Relaxed structures from a DFT study of these cases:
- C in place of one Ti atom in the top plane of the Ti(0001) surface
- C in place of one Ti atom 2.2 Å below the Ti(0001) surface
- C in place of one Ti atom 4.5 Å below the Ti(0001) surface

They can include metastable forms, forms that only their symmetry keeps from distorting, and reference structures, such as a clean host or a free molecule. Many lattices were held, and may come from another functional. Learned potentials proposed many of the starting structures, and made any amorphous part.

A slab (1 C and 41 Ti atoms), relaxed in rev-vdW-DF2 with the first 14 atoms held:
42
Lattice="7.7096 0 0 -3.8548 6.6767 0 0 0 25" pbc="T T F"
Ti 6.058 0.318 5.5
Ti 1.101 1.272 5.5
Ti 3.855 2.225 5.5
Ti -1.101 3.179 5.5
Ti 1.652 4.133 5.5
Ti 4.405 5.087 5.5
Ti -0.551 6.041 5.5
Ti 4.406 0.636 7.805
Ti -0.551 1.59 7.805
Ti 2.203 2.543 7.805
Ti 4.956 3.497 7.805
Ti 0 4.451 7.805
Ti 2.753 5.405 7.805
Ti -2.203 6.359 7.805
Ti 1.087 1.304 10.12
Ti 3.811 2.172 10.14
Ti -1.078 3.145 10.124
Ti 1.659 4.143 10.146
Ti -0.503 6.035 10.131
Ti 6.062 0.337 10.183
Ti 4.398 5.111 10.172
Ti 4.961 3.412 12.296
Ti -0.111 4.436 12.423
Ti -2.073 6.49 12.352
Ti 4.503 0.654 12.505
Ti -0.491 1.437 12.506
Ti 2.123 2.576 12.457
Ti 2.641 5.373 12.491
Ti 4.602 5.078 14.451
Ti -1.237 2.915 14.676
Ti -0.548 6.171 14.684
Ti 3.681 2.446 14.75
Ti 1.485 4.139 14.771
Ti 1.139 1.284 14.958
Ti 2.376 6.669 15.396
C 3.313 4.533 16.021
Ti -0.428 4.581 16.757
Ti 3.804 0.849 16.877
Ti -2.899 6.107 16.867
Ti 4.883 3.38 16.958
Ti -0.5 1.848 17.122
Ti 2.182 3.126 17.075

A slab (1 C and 41 Ti atoms), relaxed in rev-vdW-DF2 with the first 14 atoms held:
42
Lattice="7.7096 0 0 -3.8548 6.6767 0 0 0 25" pbc="T T F"
Ti 6.058 0.318 5.5
Ti 1.101 1.272 5.5
Ti 3.855 2.225 5.5
Ti -1.101 3.179 5.5
Ti 1.652 4.133 5.5
Ti 4.405 5.087 5.5
Ti -0.551 6.041 5.5
Ti 4.406 0.636 7.805
Ti -0.551 1.59 7.805
Ti 2.203 2.543 7.805
Ti 4.956 3.497 7.805
Ti 0 4.451 7.805
Ti 2.753 5.405 7.805
Ti -2.203 6.359 7.805
Ti 6.02 0.366 10.127
Ti 1.08 1.237 10.068
Ti -1.019 3.228 10.117
Ti 1.636 4.14 10.125
Ti 4.405 5.108 10.095
Ti 3.861 2.145 10.183
Ti -0.471 6.032 10.312
Ti -0.597 1.564 12.309
Ti 2.067 2.564 12.301
Ti 4.998 3.525 12.255
Ti 2.793 5.382 12.336
Ti -2.194 6.435 12.411
Ti 4.347 0.464 12.894
Ti -0.166 4.631 12.989
Ti 4.036 2.457 14.538
C -1.033 6.183 14.573
Ti 6.53 0.099 14.71
Ti 1.521 1.295 14.685
Ti -0.951 2.719 14.67
Ti 2.03 4.148 14.671
Ti -2.839 5.01 14.671
Ti 4.211 0.505 16.017
Ti -0.192 4.657 16.011
Ti -0.3 1.407 16.87
Ti 2.334 2.474 16.855
Ti 5.1 3.453 16.867
Ti 3.009 5.286 16.892
Ti -2.008 6.316 16.959

A slab (1 C and 41 Ti atoms), relaxed in rev-vdW-DF2 with the first 14 atoms held:
42
Lattice="7.7096 0 0 -3.8548 6.6767 0 0 0 25" pbc="T T F"
Ti 6.058 0.318 5.5
Ti 1.101 1.272 5.5
Ti 3.855 2.225 5.5
Ti -1.101 3.179 5.5
Ti 1.652 4.133 5.5
Ti 4.405 5.087 5.5
Ti -0.551 6.041 5.5
Ti 4.406 0.636 7.805
Ti -0.551 1.59 7.805
Ti 2.203 2.543 7.805
Ti 4.956 3.497 7.805
Ti 0 4.451 7.805
Ti 2.753 5.405 7.805
Ti -2.203 6.359 7.805
Ti 1.087 1.295 10.139
Ti -1.102 3.175 10.147
Ti 1.678 4.112 10.131
Ti 4.395 5.093 10.138
Ti 6.037 0.332 10.166
Ti 3.84 2.195 10.161
Ti -0.515 6.059 10.17
Ti -0.55 1.554 12.436
Ti 4.942 3.488 12.42
Ti 0.012 4.439 12.407
Ti 2.726 5.43 12.409
Ti -2.187 6.368 12.391
Ti 2.22 2.541 12.459
Ti 4.419 0.649 12.583
C -1.641 4.784 13.633
Ti 1.092 1.278 14.843
Ti 1.645 4.123 14.827
Ti 4.367 5.066 14.815
Ti 6.031 0.276 14.89
Ti 3.817 2.182 14.927
Ti -1.164 3.141 14.851
Ti -0.587 5.997 14.992
Ti -0.545 1.552 17.034
Ti 2.103 2.523 17.037
Ti 4.953 3.533 17
Ti 2.709 5.289 17.005
Ti -2.372 6.332 17.021
Ti -0.006 4.264 17.053

A slab (1 C and 41 Ti atoms), relaxed in rev-vdW-DF2 with the first 14 atoms held:
42
Lattice="7.7096 0 0 -3.8548 6.6767 0 0 0 25" pbc="T T F"
Ti 6.058 0.318 5.5
Ti 1.101 1.272 5.5
Ti 3.855 2.225 5.5
Ti -1.101 3.179 5.5
Ti 1.652 4.133 5.5
Ti 4.405 5.087 5.5
Ti -0.551 6.041 5.5
Ti 4.406 0.636 7.805
Ti -0.551 1.59 7.805
Ti 2.203 2.543 7.805
Ti 4.956 3.497 7.805
Ti 0 4.451 7.805
Ti 2.753 5.405 7.805
Ti -2.203 6.359 7.805
Ti 3.855 2.201 10.126
Ti -1.112 3.172 10.146
Ti 1.662 4.156 10.134
Ti 4.397 5.067 10.131
Ti -0.544 6.057 10.121
Ti 6.057 0.329 10.172
Ti 1.071 1.25 10.173
C 0.494 2.816 11.367
Ti 4.356 0.699 12.45
Ti 4.939 3.482 12.45
Ti -2.167 6.258 12.436
Ti 2.223 2.613 12.491
Ti 0.123 4.52 12.477
Ti 2.861 5.416 12.465
Ti 6.072 0.375 14.737
Ti 1.151 1.273 14.784
Ti -1.03 3.258 14.801
Ti 1.693 4.186 14.847
Ti 4.48 5.127 14.832
Ti -0.503 6.125 14.83
Ti 3.937 2.27 14.867
Ti -0.517 1.617 16.872
Ti 2.23 2.547 16.943
Ti 2.804 5.482 16.939
Ti 4.499 0.65 16.998
Ti 5.038 3.549 16.988
Ti 0.023 4.498 16.99
Ti -2.149 6.417 17.001

A slab (1 C and 41 Ti atoms), relaxed in rev-vdW-DF2 with the first 14 atoms held:
42
Lattice="7.7096 0 0 -3.8548 6.6767 0 0 0 25" pbc="T T F"
Ti 6.058 0.318 5.5
Ti 1.101 1.272 5.5
Ti 3.855 2.225 5.5
Ti -1.101 3.179 5.5
Ti 1.652 4.133 5.5
Ti 4.405 5.087 5.5
Ti -0.551 6.041 5.5
Ti 4.406 0.636 7.805
Ti -0.551 1.59 7.805
Ti 2.203 2.543 7.805
Ti 4.956 3.497 7.805
Ti 0 4.451 7.805
Ti 2.753 5.405 7.805
Ti -2.203 6.359 7.805
Ti 5.987 0.338 10.004
Ti 3.891 2.257 10.129
Ti 1.702 4.203 10.119
Ti 4.398 5.139 10.101
Ti -0.561 5.958 10.138
Ti 1.144 1.18 10.163
Ti -0.774 2.819 11.394
C 0.595 1.417 12.198
Ti 2.127 2.847 12.338
Ti 3.084 6.491 12.334
Ti 4.435 1.173 12.433
Ti 4.664 3.953 12.52
Ti 0.483 5.071 12.53
Ti -1.89 6.489 12.474
Ti 0.651 1.58 14.329
Ti -1.25 3.594 14.534
Ti 5.641 0.682 14.842
Ti 3.503 2.422 14.798
Ti 4.039 5.535 14.792
Ti 1.45 4.444 14.921
Ti -0.911 6.357 14.987
Ti -0.804 1.995 16.74
Ti 4.75 3.849 16.685
Ti 1.871 2.728 16.864
Ti 1.248 0.138 16.963
Ti -0.305 4.723 16.988
Ti 2.459 5.79 17.003
Ti 4.107 0.987 17.111

A slab (1 C and 41 Ti atoms), relaxed in rev-vdW-DF2 with the first 14 atoms held:
42
Lattice="7.7096 0 0 -3.8548 6.6767 0 0 0 25" pbc="T T F"
Ti 6.058 0.318 5.5
Ti 1.101 1.272 5.5
Ti 3.855 2.225 5.5
Ti -1.101 3.179 5.5
Ti 1.652 4.133 5.5
Ti 4.405 5.087 5.5
Ti -0.551 6.041 5.5
Ti 4.406 0.636 7.805
Ti -0.551 1.59 7.805
Ti 2.203 2.543 7.805
Ti 4.956 3.497 7.805
Ti 0 4.451 7.805
Ti 2.753 5.405 7.805
Ti -2.203 6.359 7.805
Ti 1.091 1.279 10.143
Ti -1.09 3.167 10.145
Ti 1.677 4.145 10.131
Ti 4.405 5.087 10.141
Ti -0.55 6.057 10.127
Ti 6.055 0.317 10.205
Ti 3.846 2.207 10.154
Ti 2.188 2.563 12.432
Ti 4.981 3.456 12.441
Ti 0.006 4.469 12.363
Ti -2.199 6.345 12.395
Ti 4.407 0.623 12.502
Ti -0.534 1.555 12.504
Ti 2.75 5.391 12.469
C 5.54 1.855 13.759
Ti 1.21 1.303 14.807
Ti 3.837 2.521 14.839
Ti -1.06 3.345 14.806
Ti 1.473 4.244 14.761
Ti 4.301 5.155 14.798
Ti -0.711 6.224 14.827
Ti 5.983 0.503 15.301
Ti 0.488 2.526 16.936
Ti 2.851 4.247 16.945
Ti 3.167 1.271 16.979
Ti 5.286 3.427 16.991
Ti 0.001 5.021 16.964
Ti -2.624 6.287 16.972
